Relaxed structures from a DFT study of the aqueous cleavage of the Si-N bond of Si(OH)3-N(SiH3)2 (a cluster model of silicon nitride) by F⁻ with NH4⁺; 3 further explicit waters, its parts already together

They can include metastable forms and fragments. Learned potentials proposed many of the starting structures.

The reactants' complex (1 F, 19 H, 2 N, 6 O and 3 Si atoms, singlet), relaxed in B3LYP-D4 in a continuum of water:
31
pbc="F F F"
O 0.634 0.5 0.924
Si 0.391 -0.931 0.133
O -0.715 -1.817 0.947
O -0.072 -0.659 -1.417
N 1.891 -1.755 0.025
Si 2.534 -2.244 -1.525
Si 2.826 -2.102 1.459
F -2.956 -0.572 1.064
N -1.69 2.762 -0.537
O -1.675 1.452 1.996
O -2.651 0.217 -1.369
O 1.153 2.645 -0.757
H -0.142 0.876 1.415
H -1.625 -1.402 1.044
H -1.008 -0.363 -1.545
H 1.632 -3.187 -2.229
H 2.801 -1.085 -2.41
H 3.821 -2.931 -1.246
H 2.044 -1.687 2.646
H 4.119 -1.372 1.448
H 3.123 -3.553 1.552
H -2.115 1.951 -1.032
H -0.674 2.824 -0.768
H -1.778 2.576 0.48
H -2.171 3.63 -0.789
H -1.795 1.594 2.946
H -2.265 0.682 1.74
H -2.899 -0.118 -0.457
H -3.338 -0.092 -1.978
H 1.495 2.301 -1.596
H 1.104 1.861 -0.162

The products' complex (1 F, 19 H, 2 N, 6 O and 3 Si atoms, singlet), relaxed in B3LYP-D4 in a continuum of water:
31
pbc="F F F"
O -1.087 3.219 0.672
Si -1.027 1.671 1.226
O -2.341 0.896 0.646
O 0.382 1.027 0.909
N 0.249 -0.81 -1.338
Si 1.837 -1.261 -1.866
Si -1.181 -0.684 -2.312
F -1.24 1.747 2.845
N 2.26 2.336 -0.359
O -0.309 -2.659 0.892
O -2.732 -1.609 1.526
O 1.328 -0.984 2.354
H -1.934 3.687 0.704
H -2.516 -0.036 0.952
H 1.475 1.799 0.178
H 2.586 -0.142 -2.504
H 1.72 -2.361 -2.853
H 2.629 -1.714 -0.696
H -0.915 -1.388 -3.592
H -1.535 0.729 -2.607
H -2.348 -1.321 -1.654
H 0.265 -0.157 -0.529
H 1.99 2.467 -1.34
H 2.413 3.256 0.067
H 3.139 1.809 -0.327
H -0.166 -2.192 0.041
H 0.284 -2.165 1.51
H -3.412 -2.082 1.022
H -1.877 -2.063 1.299
H 1.081 -0.832 3.278
H 0.981 -0.187 1.855

An intermediate (1 F, 19 H, 2 N, 6 O and 3 Si atoms, singlet), relaxed in B3LYP-D4 in a continuum of water:
31
pbc="F F F"
O 0.877 1.064 1.768
Si 0.559 -0.412 0.993
O 0.503 0.408 -0.553
O -1.043 -0.913 0.761
N 1.871 -1.473 0.501
Si 2.735 -1.096 -0.96
Si 2.29 -2.84 1.491
F 0.534 -1.192 2.575
N -2.665 1.329 0.18
O -0.875 -0.348 -2.706
O -0.702 3.199 1.076
O -2.908 1.444 -2.654
H 0.986 0.982 2.727
H 0.808 1.325 -0.561
H -1.376 -1.47 1.48
H 1.985 -1.371 -2.212
H 3.242 0.298 -1
H 3.939 -1.972 -0.999
H 2.963 -2.486 2.767
H 1.129 -3.714 1.791
H 3.256 -3.676 0.726
H -2.84 1.409 -0.846
H -2.056 2.114 0.501
H -3.555 1.353 0.686
H -2.166 0.434 0.381
H -0.332 -0.074 -1.916
H -0.263 -0.327 -3.456
H -0.091 2.486 1.385
H -0.911 3.716 1.869
H -2.185 0.775 -2.781
H -3.706 1.028 -3.014

An intermediate (1 F, 19 H, 2 N, 6 O and 3 Si atoms, singlet), relaxed in B3LYP-D4 in a continuum of water:
31
pbc="F F F"
O -0.12 -2.508 0.564
Si -0.366 -0.879 0.825
O 0.897 0.13 1.158
O -1.847 -0.197 0.435
N 0.125 -0.673 -1.124
Si 1.915 -0.618 -1.347
Si -0.704 -1.845 -2.208
F -0.81 -1.112 2.454
N 1.852 0.412 3.628
O 0.632 2.766 0.422
O -0.409 2.079 -2.068
O -3.037 1.305 -1.531
H -0.309 -3.072 1.328
H 1.229 0.214 2.126
H -2.455 -0.149 1.188
H 2.565 -1.607 -0.47
H 2.163 -1.002 -2.761
H 2.405 0.755 -1.138
H -0.826 -1.19 -3.531
H -2.044 -2.172 -1.688
H 0.145 -3.047 -2.329
H 2.072 -0.487 4.063
H -0.187 0.28 -1.408
H 1.191 0.884 4.251
H 2.713 0.964 3.641
H -0.027 3.147 1.021
H 0.732 1.828 0.718
H -1.376 1.944 -1.954
H -0.093 2.431 -1.205
H -3.377 0.711 -2.217
H -2.652 0.71 -0.845
